Relaxed crystal structures

LiMnSe2 (P-3m1), relaxed in r2SCAN:
{"group": "P-3m1", "cell": {"a": 3.718, "c": 6.335}, "sites": [["Mn", "1a", 0, 0, 0], ["Li", "1b", 0, 0, 0.5], ["Se", "2d", "1/3", "2/3", 0.2306]]}
